Relaxed point defects in MgZnS2 (I-42d)

Each is one defect in a periodic cell, named by the atoms that it adds and removes. Nearby atoms may have rearranged, and its site needn't be the most stable one. Unless it was free, the lattice is the bulk crystal's, which may come from another functional.

One S vacancy (Mg12S23Zn12, charge +2), relaxed in r2SCAN:
47
Lattice="2.769 -8.3069 -5.5037 2.769 8.3069 -5.5037 8.3069 -2.769 5.5037" pbc="T T T"
Mg 5.545 -2.771 -8.318
Zn 8.606 -0.345 -7.885
Mg 5.223 3.102 -7.926
S 4.136 -4.231 -6.919
S 4.152 1.274 -6.877
S 6.892 -1.343 -6.841
Zn 5.866 -5.188 -5.855
Mg 2.79 -2.727 -5.531
Zn 5.545 0.027 -5.457
Zn 11.083 -0.013 -5.482
Mg 8.306 2.758 -5.481
Zn 5.535 5.517 -5.475
Mg 8.323 -2.796 -5.441
S 4.239 4.13 -4.15
S 6.82 -4.181 -4.084
S 12.344 -4.148 -4.094
S 4.242 -1.378 -4.143
S 9.775 -1.362 -4.133
S 6.863 1.38 -4.118
Mg 8.348 -5.567 -2.766
Zn 5.537 -2.703 -2.756
Mg 2.773 -0.002 -2.785
Zn 5.579 2.775 -2.782
Zn 11.021 -2.748 -2.744
Mg 8.323 0.01 -2.73
S 9.656 -9.59 -1.417
S 6.939 -6.99 -1.361
S 9.676 -4.073 -1.387
S 4.205 -4.039 -1.354
S 1.428 -1.512 -1.413
S 6.93 -1.462 -1.378
S 4.175 1.455 -1.406
S 9.725 1.481 -1.372
S 6.923 4.084 -1.377
Mg 10.734 5.197 -0.362
Zn 8.297 -2.777 -0.016
Mg 5.572 0.012 -0.01
Mg 11.037 -0.038 0.023
Zn 8.298 2.752 -0.008
S 9.62 -6.896 1.324
S 6.998 -4.145 1.363
S 9.595 -1.417 1.378
S 4.036 -1.336 1.353
S 7.023 1.375 1.361
Zn 8.282 -5.541 2.695
Mg 5.502 -2.774 2.683
Zn 8.315 -0.029 2.704

One S vacancy (Mg12S23Zn12, charge -2), relaxed in r2SCAN:
47
Lattice="2.769 -8.3069 -5.5037 2.769 8.3069 -5.5037 8.3069 -2.769 5.5037" pbc="T T T"
Mg 5.617 0.17 -10.641
Mg 5.623 2.389 -8.475
Mg 5.526 -2.852 -8.135
S 6.895 -1.26 -6.955
S 4.095 1.268 -6.839
S 4.237 -4.396 -6.715
Mg 8.321 -2.632 -5.605
Mg 2.787 -2.865 -5.493
Zn 5.544 -0.071 -5.54
Zn 5.96 -5.848 -5.131
S 6.883 1.358 -4.17
S 4.213 4.159 -4.172
S 12.362 -4.247 -4.068
S 6.963 -3.936 -4.103
S 4.188 -1.391 -4.123
S 9.806 -1.381 -4.115
Zn 5.485 -7.578 -3.544
Zn 5.592 2.791 -2.863
Mg 8.212 -5.561 -2.787
Mg 8.292 -0.036 -2.754
Zn 5.507 -2.752 -2.732
Zn 11.066 -2.832 -2.73
Mg 2.736 0.004 -2.744
S 4.095 -4.181 -1.495
S 4.253 1.462 -1.541
S 6.871 -7.034 -1.413
S 9.664 1.463 -1.385
S 6.923 4.081 -1.399
S 9.695 -9.631 -1.326
S 9.669 -4.141 -1.345
S 1.316 -1.381 -1.306
S 6.884 -1.448 -1.322
Mg 5.543 -5.556 -0.063
Zn 2.762 -2.793 -0.088
Zn 8.307 -8.251 0.001
Zn 8.3 -2.783 -0.001
Mg 5.431 0.042 0.047
Mg 11.049 -0.007 -0.004
Zn 8.286 2.767 0.014
S 3.969 -1.4 1.341
S 6.96 -4.141 1.369
S 9.577 -1.375 1.386
S 6.995 1.374 1.402
S 9.626 -6.945 1.454
Mg 5.504 -2.7 2.741
Zn 8.305 -5.501 2.775
Zn 8.324 0.017 2.85

One S vacancy (Mg12S23Zn12, charge +1, atomic moments summing to 0.2 μB), relaxed in r2SCAN:
47
Lattice="2.769 -8.3069 -5.5037 2.769 8.3069 -5.5037 8.3069 -2.769 5.5037" pbc="T T T"
Mg 5.524 -2.765 -8.309
Zn 8.479 -0.223 -8.048
S 4.121 -4.224 -6.91
S 6.888 -1.33 -6.86
S 4.177 1.288 -6.913
Zn 5.7 -5.329 -5.708
Mg 2.772 -8.257 -5.48
Mg 8.305 -2.789 -5.469
Zn 5.525 0.025 -5.481
Zn 11.08 0.004 -5.482
Mg 8.284 2.774 -5.494
Zn 5.514 5.51 -5.529
S 6.804 -4.171 -4.094
S 12.387 -4.12 -4.142
S 4.218 -1.375 -4.144
S 9.769 -1.381 -4.132
S 6.844 1.38 -4.118
S 4.23 4.144 -4.143
Mg 2.774 -5.577 -2.809
Mg 8.325 -5.558 -2.767
Zn 11.064 -2.775 -2.755
Mg 2.742 -0.004 -2.773
Zn 5.547 2.771 -2.772
Mg 8.326 5.514 -2.75
Zn 5.488 -2.742 -2.744
Mg 8.306 -0.007 -2.742
Zn 11.073 2.783 -2.731
S 9.69 -9.596 -1.371
S 6.914 -6.994 -1.376
S 4.131 -4.105 -1.412
S 9.673 -4.072 -1.392
S 6.904 -1.479 -1.383
S 4.14 1.453 -1.384
S 9.694 1.469 -1.379
S 6.906 4.075 -1.377
S 1.378 -1.432 -1.342
Mg 11.055 -5.52 -0.007
Zn 8.3 -2.769 -0.006
Mg 5.55 0.003 -0.004
Mg 11.083 -0.013 -0.03
Zn 8.323 2.785 -0.019
S 7.011 1.394 1.348
S 9.617 -6.916 1.383
S 7.01 -4.163 1.364
S 4.062 -1.391 1.36
S 9.606 -1.378 1.36
Zn 8.284 -0.017 2.713

One S vacancy (Mg12S23Zn12, charge -1, atomic moments summing to 0.4 μB), relaxed in r2SCAN:
47
Lattice="2.769 -8.3069 -5.5037 2.769 8.3069 -5.5037 8.3069 -2.769 5.5037" pbc="T T T"
Mg 5.56 0.139 -10.765
Mg 5.543 -2.829 -8.149
S 6.942 -1.178 -7.026
S 4.134 1.304 -6.882
S 4.237 -4.393 -6.707
Mg 8.267 -2.668 -5.608
Zn 5.565 -0.025 -5.56
Mg 2.798 -2.83 -5.487
Zn 5.589 -5.886 -5.125
S 6.886 -4.089 -4.154
S 9.777 -1.384 -4.156
S 12.377 -4.219 -4.07
S 4.243 -1.383 -4.137
S 6.85 1.38 -4.139
S 4.228 4.145 -4.129
Zn 5.489 -7.742 -3.341
Mg 2.81 -5.773 -2.964
Mg 8.305 -5.507 -2.765
Zn 5.537 -2.796 -2.76
Zn 11.077 -2.782 -2.756
Mg 8.309 -0.014 -2.769
Zn 5.537 2.754 -2.757
Mg 2.776 -0.012 -2.732
Zn 11.064 2.809 -2.719
S 4.093 -4.16 -1.486
S 9.696 -9.62 -1.356
S 6.894 -6.982 -1.44
S 6.93 -1.487 -1.378
S 4.184 1.44 -1.377
S 9.677 1.462 -1.378
S 6.915 4.076 -1.376
S 9.718 -4.097 -1.349
S 1.33 -1.392 -1.302
Zn 2.76 -2.797 -0.054
Zn 8.292 -8.267 -0.037
Mg 5.526 -5.54 -0.045
Zn 8.317 -2.782 0.006
Mg 5.543 -0.023 0.008
Mg 11.073 -0.001 -0.002
Zn 8.302 2.769 0.013
S 4.019 -1.379 1.333
S 9.595 -6.918 1.407
S 6.972 -4.14 1.369
S 9.613 -1.389 1.39
S 7.019 1.369 1.402
Mg 5.501 -2.729 2.75
Zn 8.348 0.007 2.821

One S vacancy (Mg12S23Zn12, charge -3, atomic moments summing to 0.4 μB), loosely relaxed in r2SCAN:
47
Lattice="2.769 -8.3069 -5.5037 2.769 8.3069 -5.5037 8.3069 -2.769 5.5037" pbc="T T T"
Mg 5.72 2.354 -8.337
Mg 5.529 -2.824 -8.168
S 6.883 -1.323 -6.896
S 4.206 -4.354 -6.794
S 4.082 1.245 -6.801
Mg 8.316 -2.678 -5.563
Mg 2.783 -2.881 -5.484
Zn 5.542 -0.099 -5.52
Mg 2.94 -8.066 -5.195
Zn 5.782 -5.939 -5.239
S 6.912 1.345 -4.19
S 4.219 4.167 -4.177
S 12.388 -4.205 -4.109
S 6.925 -3.983 -4.108
S 4.172 -1.402 -4.105
S 9.823 -1.4 -4.107
Zn 5.179 -7.365 -3.407
Zn 5.631 2.802 -2.895
Mg 8.183 -5.578 -2.788
Mg 8.301 -0.05 -2.757
Zn 5.524 -2.757 -2.727
Zn 11.076 -2.843 -2.727
Mg 2.728 0.015 -2.731
S 4.293 1.468 -1.604
S 9.711 -9.667 -1.376
S 6.971 -7.072 -1.362
S 4.113 -4.109 -1.419
S 9.677 1.458 -1.398
S 6.942 4.088 -1.409
S 9.666 -4.154 -1.347
S 1.317 -1.398 -1.331
S 6.874 -1.426 -1.309
Mg 5.564 -5.597 -0.127
Zn 8.392 -8.279 0.015
Zn 8.285 -2.789 -0.012
Zn 2.788 -2.725 -0.042
Mg 11.051 -0.001 0.001
Zn 8.305 2.776 0.006
Mg 5.371 0.068 0.061
S 6.966 -4.17 1.352
S 9.57 -1.376 1.373
S 3.934 -1.33 1.398
S 6.978 1.393 1.373
S 9.706 -7.004 1.502
Zn 8.351 -5.53 2.743
Mg 5.488 -2.691 2.691
Zn 8.291 0.021 2.813

One Mg vacancy (Mg11S24Zn12, charge -2), loosely relaxed in r2SCAN:
47
Lattice="2.769 -8.3069 -5.5037 2.769 8.3069 -5.5037 8.3069 -2.769 5.5037" pbc="T T T"
Mg 5.508 -2.714 -8.323
S 4.176 -4.217 -6.897
S 6.924 -1.295 -6.884
S 4.15 1.293 -6.881
Zn 5.49 -5.574 -5.462
Mg 2.771 -2.793 -5.505
Mg 8.319 -2.758 -5.524
Zn 5.535 -0.005 -5.503
S 4.229 -6.96 -4.184
S 12.394 -4.12 -4.16
S 6.862 -4.14 -4.134
S 4.219 -1.375 -4.117
S 9.767 -1.374 -4.135
S 6.846 1.385 -4.117
S 4.241 4.149 -4.14
Zn 5.505 -8.259 -2.825
Mg 2.809 -5.614 -2.828
Zn 5.529 -2.788 -2.759
Zn 11.112 -2.827 -2.809
Mg 8.303 -5.549 -2.747
Mg 2.697 -0.035 -2.682
Mg 8.318 -0.005 -2.747
Zn 5.526 2.778 -2.741
S 6.916 -7.009 -1.375
S 4.152 -4.102 -1.393
S 9.685 -4.075 -1.366
S 6.912 -1.47 -1.375
S 4.156 1.46 -1.377
S 9.683 1.46 -1.374
S 6.927 4.064 -1.378
S 9.732 -9.628 -1.337
S 1.355 -1.464 -1.335
Zn 8.366 -8.344 -0.057
Zn 2.743 -2.727 -0.058
Mg 5.545 -5.54 -0.007
Zn 8.312 -2.769 0.019
Mg 5.513 -0.013 0.018
Mg 11.074 -0.003 -0.005
Zn 8.349 2.811 0.063
S 9.614 -6.931 1.383
S 7.006 -4.162 1.371
S 4.093 -1.422 1.397
S 9.609 -1.373 1.385
S 6.986 1.383 1.365
Zn 8.376 -5.507 2.801
Mg 5.609 -2.74 2.816
Zn 8.242 -0.025 2.81

One Mg vacancy (Mg11S24Zn12, charge -1, atomic moments summing to 0.7 μB), relaxed in r2SCAN:
47
Lattice="2.769 -8.3069 -5.5037 2.769 8.3069 -5.5037 8.3069 -2.769 5.5037" pbc="T T T"
Mg 5.539 -2.709 -8.321
S 4.192 -4.2 -6.892
S 6.928 -1.284 -6.89
S 4.149 1.291 -6.887
Zn 5.507 -5.569 -5.462
Mg 2.775 -2.772 -5.503
Mg 8.305 -2.761 -5.525
Zn 5.53 -0.005 -5.504
Mg 8.307 2.763 -5.505
S 4.216 -6.949 -4.195
S 12.384 -4.128 -4.173
S 6.853 -4.138 -4.128
S 4.217 -1.369 -4.109
S 9.762 -1.377 -4.141
S 6.842 1.378 -4.123
S 4.238 4.138 -4.132
Zn 5.5 -8.264 -2.828
Mg 2.798 -5.604 -2.815
Zn 5.526 -2.78 -2.754
Zn 11.111 -2.799 -2.811
Mg 8.306 -5.534 -2.747
Mg 2.711 -0.015 -2.682
Mg 8.305 -0.01 -2.748
Zn 5.531 2.762 -2.747
Mg 8.358 5.515 -2.703
S 9.701 -9.572 -1.382
S 6.918 -7.014 -1.387
S 4.145 -4.097 -1.391
S 9.7 -4.064 -1.381
S 6.913 -1.474 -1.37
S 4.161 1.463 -1.366
S 9.677 1.453 -1.371
S 6.919 4.05 -1.368
S 1.364 -1.493 -1.337
Zn 8.332 -8.325 -0.02
Zn 2.75 -2.759 -0.015
Zn 8.311 -2.774 0.009
Mg 5.521 -0.015 0.019
Mg 11.076 -0.009 -0.007
Zn 8.343 2.794 0.045
S 9.613 -6.925 1.379
S 7.018 -4.175 1.373
S 4.09 -1.421 1.404
S 9.61 -1.383 1.385
S 7.002 1.375 1.388
Zn 8.353 -5.533 2.802
Zn 8.319 0.005 2.794

One Zn vacancy (Mg12S24Zn11, charge -2), relaxed in r2SCAN:
47
Lattice="2.769 -8.3069 -5.5037 2.769 8.3069 -5.5037 8.3069 -2.769 5.5037" pbc="T T T"
Mg 5.534 -0.006 -10.989
Mg 5.58 -2.725 -8.23
Zn 8.272 -0.065 -8.232
Mg 5.499 2.72 -8.217
S 4.145 -4.231 -6.893
S 6.925 -1.294 -6.908
S 4.133 1.303 -6.901
Mg 8.239 -2.713 -5.551
Zn 5.541 -5.529 -5.507
Mg 2.814 -2.722 -5.467
Zn 11.058 0.011 -5.504
Mg 2.818 2.718 -5.539
Mg 8.268 2.703 -5.464
Zn 5.545 5.514 -5.5
S 9.745 -1.373 -4.159
S 4.241 -6.916 -4.144
S 6.839 -4.148 -4.122
S 12.364 -4.148 -4.121
S 4.232 -1.396 -4.115
S 6.848 1.391 -4.103
S 4.228 4.155 -4.131
Mg 8.307 -5.525 -2.761
Zn 5.455 -2.744 -2.777
Mg 2.823 -0.047 -2.781
Mg 8.273 0.038 -2.788
Zn 5.609 2.748 -2.792
Zn 11.081 2.746 -2.75
Mg 8.301 5.522 -2.757
Zn 11.088 -2.685 -2.731
S 9.69 -9.617 -1.38
S 6.933 -7.001 -1.402
S 4.156 -4.105 -1.358
S 9.691 -4.077 -1.384
S 1.377 -1.467 -1.366
S 6.936 -1.484 -1.381
S 4.156 1.479 -1.378
S 9.698 1.457 -1.357
S 6.92 4.095 -1.348
Zn 8.314 -2.776 -0.002
Mg 5.549 -0.002 -0.041
Zn 8.32 2.785 -0.011
S 9.62 -6.922 1.361
S 7.008 -4.165 1.372
S 4.106 -1.381 1.352
S 9.616 -1.393 1.39
S 7.002 1.384 1.36
Zn 8.314 -0.004 2.744

One Zn vacancy (Mg12S24Zn11, charge -1, atomic moments summing to 0.7 μB), relaxed in r2SCAN:
47
Lattice="2.769 -8.3069 -5.5037 2.769 8.3069 -5.5037 8.3069 -2.769 5.5037" pbc="T T T"
Mg 5.535 -2.75 -8.262
Zn 8.294 -0.02 -8.26
Mg 5.552 2.747 -8.252
S 6.923 -1.298 -6.951
S 4.146 -4.237 -6.894
S 4.14 1.312 -6.942
Zn 5.55 -5.523 -5.516
Mg 2.81 -2.734 -5.487
Mg 8.241 -2.714 -5.51
Mg 2.809 2.718 -5.498
Mg 8.265 2.707 -5.463
Zn 5.539 5.525 -5.503
S 4.248 -6.917 -4.161
S 6.832 -4.146 -4.114
S 12.362 -4.145 -4.141
S 4.237 -1.405 -4.106
S 9.754 -1.362 -4.14
S 6.817 1.386 -4.104
S 4.237 4.157 -4.127
Mg 8.306 -5.532 -2.757
Zn 5.486 -2.747 -2.753
Zn 11.079 -2.728 -2.751
Mg 2.82 -0.026 -2.766
Mg 8.259 0.029 -2.772
Zn 11.076 2.749 -2.751
Zn 5.603 2.762 -2.768
Mg 8.304 5.523 -2.751
S 9.69 -9.613 -1.382
S 6.93 -7.004 -1.386
S 4.157 -4.092 -1.355
S 9.694 -4.074 -1.385
S 1.385 -1.472 -1.379
S 6.931 -1.483 -1.365
S 9.702 1.444 -1.362
S 4.163 1.483 -1.376
S 6.912 4.104 -1.339
Zn 8.306 -8.299 -0.001
Zn 8.311 -2.784 0.003
Mg 5.542 0.001 -0.024
Zn 8.31 2.77 -0.007
S 9.625 -6.922 1.372
S 7.002 -4.171 1.374
S 4.091 -1.387 1.365
S 9.615 -1.403 1.392
S 7.002 1.382 1.366
Zn 8.311 -0.007 2.744
Mg 8.307 -2.773 5.5

One interstitial S atom (Mg12S25Zn12, charge -2), loosely relaxed in r2SCAN:
49
Lattice="2.769 -8.3069 -5.5037 2.769 8.3069 -5.5037 8.3069 -2.769 5.5037" pbc="T T T"
Mg 5.572 -0.042 -10.917
Mg 5.501 -2.795 -8.22
Zn 8.309 -0.019 -8.203
S 6.949 -1.372 -6.851
S 4.177 1.313 -6.918
S 4.33 -4.299 -6.73
Mg 8.289 -3.043 -5.498
Zn 5.539 -0.033 -5.516
Zn 11.074 -0.042 -5.529
Zn 5.857 -5.507 -5.374
Zn 5.487 5.594 -5.394
S 8.309 -5.494 -5.318
S 4.128 -1.412 -4.252
S 9.742 -1.444 -4.194
S 6.84 1.368 -4.171
S 4.299 -6.907 -4.103
S 12.351 -4.197 -4.121
S 4.185 4.161 -4.111
S 6.61 -3.828 -3.719
Mg 8.324 -5.523 -2.903
Mg 2.59 -0.198 -2.912
Mg 2.818 -5.512 -2.763
Zn 11.083 -2.761 -2.789
Mg 8.266 -0.061 -2.805
Zn 10.989 2.72 -2.762
Zn 5.525 2.752 -2.69
Zn 5.307 -2.5 -2.541
S 7.155 4.268 -1.758
S 3.944 1.253 -1.71
S 6.959 -6.996 -1.389
S 9.699 -4.079 -1.441
S 1.291 -1.541 -1.363
S 9.613 1.429 -1.398
S 9.787 -9.661 -1.293
S 4.046 -4.023 -1.265
S 6.838 -1.282 -1.261
Mg 11.041 -5.628 -0.1
Zn 8.291 -2.736 -0.145
Mg 5.532 -5.53 -0.035
Mg 11.067 0.003 -0.024
Mg 5.552 0.374 0.037
Zn 8.089 2.753 -0.001
S 7.075 -4.154 1.255
S 9.627 -1.461 1.27
S 4.091 -1.222 1.296
S 9.595 -6.947 1.375
S 7.331 1.153 1.711
Mg 5.726 -2.555 2.518
Zn 8.608 -0.174 2.941

One interstitial S atom (Mg12S25Zn12, charge -1, atomic moments summing to 0.7 μB), loosely relaxed in r2SCAN:
49
Lattice="2.769 -8.3069 -5.5037 2.769 8.3069 -5.5037 8.3069 -2.769 5.5037" pbc="T T T"
Mg 5.564 -2.79 -8.255
Zn 8.314 -0.009 -8.243
S 4.248 -4.276 -6.851
S 6.983 -1.36 -6.895
S 4.215 1.288 -6.934
Mg 2.79 -8.31 -5.485
Zn 5.599 -5.592 -5.523
Mg 8.288 -2.995 -5.501
Zn 5.569 -0.06 -5.543
Zn 11.087 -0.046 -5.517
Mg 2.822 2.737 -5.54
Zn 5.502 5.597 -5.408
S 7.777 -5.46 -4.903
S 9.78 -1.462 -4.198
S 4.142 -1.37 -4.228
S 6.887 1.331 -4.199
S 4.262 -6.912 -4.126
S 12.415 -4.173 -4.136
S 4.238 4.135 -4.127
S 6.489 -3.521 -3.939
Mg 2.618 -0.149 -2.9
Mg 2.821 -5.499 -2.764
Zn 11.107 -2.77 -2.792
Mg 8.293 -0.093 -2.806
Zn 5.557 2.678 -2.793
Zn 11.051 2.728 -2.783
Mg 8.465 -5.636 -2.695
Zn 5.287 -2.412 -2.425
S 4.068 1.254 -1.732
S 7.061 4.04 -1.541
S 9.743 -9.635 -1.38
S 6.948 -7.012 -1.371
S 9.713 -4.044 -1.392
S 1.329 -1.518 -1.37
S 9.715 1.388 -1.44
S 4.081 -4.024 -1.27
S 6.86 -1.258 -1.212
Mg 11.088 -5.595 -0.064
Zn 8.269 -2.725 -0.078
Mg 5.551 -5.534 -0.025
Zn 8.352 2.722 -0.04
Mg 5.497 0.357 0.087
S 7.049 -4.156 1.306
S 9.639 -1.433 1.275
S 9.625 -6.941 1.35
S 4.11 -1.288 1.353
S 7.34 1.279 1.507
Mg 5.603 -2.723 2.654
Zn 8.517 -0.13 2.806

One interstitial Mg atom (Mg13S24Zn12, charge +2), loosely relaxed in r2SCAN:
49
Lattice="2.769 -8.3069 -5.5037 2.769 8.3069 -5.5037 8.3069 -2.769 5.5037" pbc="T T T"
Mg 5.548 -2.753 -8.278
Mg 5.524 2.767 -8.245
S 4.132 -4.213 -6.926
S 6.894 -1.261 -6.923
S 4.151 1.308 -6.868
Zn 5.357 -5.536 -5.52
Mg 2.794 -2.775 -5.474
Mg 8.309 -2.538 -5.505
Zn 5.533 0.019 -5.528
Zn 11.086 0.028 -5.46
Mg 8.306 2.771 -5.492
S 6.899 -4.179 -4.159
S 4.203 4.165 -4.171
S 4.221 -6.926 -4.127
S 12.38 -4.114 -4.1
S 4.275 -1.383 -4.136
S 9.805 -1.351 -4.09
S 6.861 1.357 -4.141
Zn 5.53 2.768 -2.962
Zn 5.545 -8.291 -2.768
Mg 2.726 -0.062 -2.811
Zn 5.485 -2.721 -2.699
Zn 11.074 -2.748 -2.719
Mg 8.326 0.015 -2.741
Mg 8.314 -5.539 -2.52
S 9.668 -9.595 -1.358
S 4.17 -4.082 -1.385
S 1.388 -1.47 -1.375
S 6.981 -1.523 -1.409
S 4.168 1.434 -1.387
S 9.703 1.484 -1.388
S 6.891 4.087 -1.375
S 6.894 -7.038 -1.338
S 9.741 -4.057 -1.323
Zn 2.766 -2.788 -0.029
Zn 8.327 -2.795 0.029
Mg 5.527 -0.244 -0.014
Mg 11.059 -0.009 -0.026
Mg 5.528 2.761 -0.001
Zn 8.476 2.79 0.015
S 6.939 1.396 1.337
S 9.629 -6.908 1.385
S 7.006 -4.155 1.378
S 4.038 -1.44 1.411
S 9.601 -1.368 1.38
Zn 8.329 -5.529 2.737
Mg 5.584 -2.75 2.734
Zn 8.334 -0.08 2.808
Mg 8.306 -2.771 5.49

One interstitial Zn atom (Mg12S24Zn13, charge +1, atomic moments summing to 0.6 μB), relaxed in r2SCAN:
49
Lattice="2.769 -8.3069 -5.5037 2.769 8.3069 -5.5037 8.3069 -2.769 5.5037" pbc="T T T"
Mg 5.576 -2.752 -8.229
Zn 8.304 0.017 -8.223
S 6.945 -1.292 -6.854
S 4.192 1.299 -6.889
S 4.192 -4.208 -6.849
Mg 2.803 -8.3 -5.472
Zn 5.549 -5.537 -5.478
Mg 8.324 -2.76 -5.496
Mg 2.783 -2.746 -5.505
Zn 5.566 0.009 -5.503
Mg 2.914 2.789 -5.508
S 4.261 -6.912 -4.115
S 6.854 -4.145 -4.128
S 12.412 -4.131 -4.082
S 4.238 -1.356 -4.144
S 9.792 -1.374 -4.13
S 6.85 1.404 -4.12
S 4.271 4.178 -4.094
Mg 2.79 -5.531 -2.76
Zn 5.459 -2.826 -2.814
Mg 8.326 0.017 -2.813
Mg 8.256 -5.476 -2.677
Zn 11.091 -2.729 -2.748
Mg 2.854 -0.019 -2.685
Zn 5.576 2.785 -2.742
S 6.923 -6.995 -1.35
S 4.143 -4.075 -1.362
S 9.715 -4.038 -1.375
S 6.865 -1.496 -1.4
S 4.181 1.511 -1.365
S 9.786 1.538 -1.402
S 6.947 4.082 -1.363
S 9.692 -9.618 -1.324
S 1.433 -1.436 -1.344
Zn 8.311 -8.277 0.02
Mg 5.539 -5.523 0.007
Zn 2.792 -2.765 0.021
Zn 8.314 -2.826 -0.003
Mg 5.443 0.011 0.026
Zn 8.328 0.031 -0.034
Zn 8.355 2.887 0.014
S 9.646 -6.907 1.367
S 7.017 -4.129 1.378
S 4.07 -1.383 1.422
S 9.655 -1.368 1.443
S 7.001 1.418 1.451
Zn 8.427 -5.446 2.697
Mg 5.559 -2.755 2.769
Zn 8.319 0.008 2.925

S in place of one Mg atom (Mg11S25Zn12, charge +2), loosely relaxed in r2SCAN:
48
Lattice="2.769 -8.3069 -5.5037 2.769 8.3069 -5.5037 8.3069 -2.769 5.5037" pbc="T T T"
Mg 5.435 2.775 -8.272
Mg 5.635 -2.798 -8.221
Zn 8.388 -0.197 -8.139
S 4.131 -4.194 -6.919
S 4.166 1.301 -6.856
S 6.901 -1.319 -6.81
Zn 5.591 -5.449 -5.672
Mg 8.274 -2.82 -5.453
Mg 2.766 2.745 -5.466
Mg 8.275 2.781 -5.49
S 2.817 8.24 -5.473
Zn 5.523 0.009 -5.439
Zn 5.63 5.426 -5.406
S 4.088 -7.179 -4.257
S 12.576 -4.01 -4.216
S 9.754 -1.363 -4.162
S 6.747 -4.204 -4.113
S 4.2 -1.377 -4.103
S 6.846 1.382 -4.104
S 4.246 4.117 -4.104
Mg 8.298 -5.536 -2.779
Zn 11.021 2.761 -2.783
Zn 5.501 -2.753 -2.737
Zn 11.002 -2.599 -2.693
Mg 2.771 0.027 -2.734
Mg 8.292 -0.017 -2.743
Zn 5.557 2.743 -2.736
S 9.571 -9.416 -1.44
S 6.845 -6.966 -1.432
S 4.119 -4.113 -1.421
S 9.713 -4.057 -1.439
S 6.918 -1.493 -1.378
S 4.17 1.447 -1.357
S 9.731 1.442 -1.384
S 6.919 4.099 -1.381
S 1.43 -1.543 -1.257
Zn 8.286 2.727 -0.16
Zn 8.222 -8.209 0
Mg 11.07 -5.498 -0.015
Zn 8.323 -2.769 -0.018
Mg 5.597 0.009 0.011
S 7.066 1.468 1.344
S 9.592 -6.875 1.36
S 7.014 -4.14 1.366
S 4.108 -1.389 1.368
S 9.598 -1.403 1.399
Zn 8.319 0.03 2.705
Mg 5.566 -2.762 2.757

S in place of one Mg atom (Mg11S25Zn12, charge +4), relaxed in r2SCAN:
48
Lattice="2.769 -8.3069 -5.5037 2.769 8.3069 -5.5037 8.3069 -2.769 5.5037" pbc="T T T"
Mg 5.634 -2.709 -8.273
Mg 5.429 2.795 -8.259
Zn 8.467 -0.295 -8.011
S 4.15 -4.137 -6.947
S 4.199 1.287 -6.875
S 6.878 -1.31 -6.785
Zn 5.674 -5.355 -5.762
Mg 2.817 2.745 -5.516
Mg 8.214 -2.845 -5.431
Zn 5.504 0.015 -5.397
Zn 10.875 0.215 -5.26
Zn 5.746 5.342 -5.244
S 4.036 -7.146 -4.383
S 12.58 -3.896 -4.379
S 9.725 -1.389 -4.163
S 6.715 -4.231 -4.078
S 4.174 -1.367 -4.082
S 6.85 1.413 -4.132
S 4.219 4.134 -4.096
Zn 10.857 2.712 -2.864
Mg 8.314 -5.536 -2.794
Mg 8.241 -0.023 -2.766
Mg 2.797 0.1 -2.758
Zn 5.549 2.736 -2.757
Zn 5.486 -2.734 -2.75
Mg 8.352 5.382 -2.719
Zn 10.945 -2.529 -2.622
S 9.71 -4.062 -1.466
S 6.944 -7.024 -1.413
S 4.076 -4.053 -1.42
S 6.897 -1.49 -1.398
S 9.708 1.413 -1.393
S 4.192 1.449 -1.349
S 6.871 4.075 -1.347
S 9.962 -9.81 -1.174
S 1.172 -1.261 -1.15
Zn 8.142 2.573 -0.24
Mg 5.489 -5.537 -0.065
Zn 8.306 -2.771 -0.093
Mg 11.072 -5.453 -0.029
S 0.013 0.013 -0.012
Mg 5.584 -0.029 0.008
S 6.999 -4.146 1.286
S 9.633 -1.432 1.309
S 9.611 -6.823 1.391
S 7.051 1.381 1.389
S 4.177 -1.418 1.464
Zn 8.572 0.111 2.554

S in place of one Mg atom (Mg11S25Zn12, charge -2), loosely relaxed in r2SCAN:
48
Lattice="2.769 -8.3069 -5.5037 2.769 8.3069 -5.5037 8.3069 -2.769 5.5037" pbc="T T T"
Mg 5.54 -2.709 -8.253
S 4.178 -4.198 -6.863
S 4.162 1.298 -6.873
S 6.934 -1.281 -6.83
Mg 2.813 2.823 -5.554
Mg 2.776 -2.753 -5.473
Mg 8.343 -2.759 -5.521
Mg 8.286 2.704 -5.515
Zn 5.506 -5.563 -5.421
Zn 5.486 -0.022 -5.45
Zn 11.065 0.035 -5.439
Zn 5.637 5.439 -5.382
S 4.334 -6.985 -4.101
S 12.391 -4.157 -4.076
S 6.829 -4.072 -4.12
S 9.776 -1.383 -4.097
S 4.1 -1.273 -4.052
S 6.827 1.369 -4.081
S 4.234 4.113 -4.055
Zn 5.593 -8.339 -2.787
Mg 2.867 -5.667 -2.792
Zn 11.12 -2.838 -2.758
Zn 5.434 -2.721 -2.776
Zn 11.121 2.671 -2.779
Mg 8.26 -5.499 -2.742
Mg 8.291 -0.023 -2.718
Zn 5.517 2.735 -2.675
Mg 2.329 0.133 -2.543
S 9.561 -9.233 -1.572
S 6.929 -7.008 -1.361
S 4.185 -4.142 -1.377
S 9.678 -4.069 -1.358
S 1.537 -1.818 -1.405
S 6.861 -1.467 -1.371
S 4.086 1.441 -1.35
S 9.666 1.472 -1.391
S 6.966 4.092 -1.4
Zn 8.288 -2.752 -0.018
Mg 5.453 -0.038 0.041
Zn 8.363 2.869 0.041
S 7.074 -4.28 1.268
S 9.557 -1.245 1.259
S 6.914 1.502 1.271
S 9.688 -7.001 1.388
S 4.186 -1.53 1.481
Zn 8.308 0.215 2.635
Mg 5.915 -2.896 2.892
S 8.249 -2.698 4.181
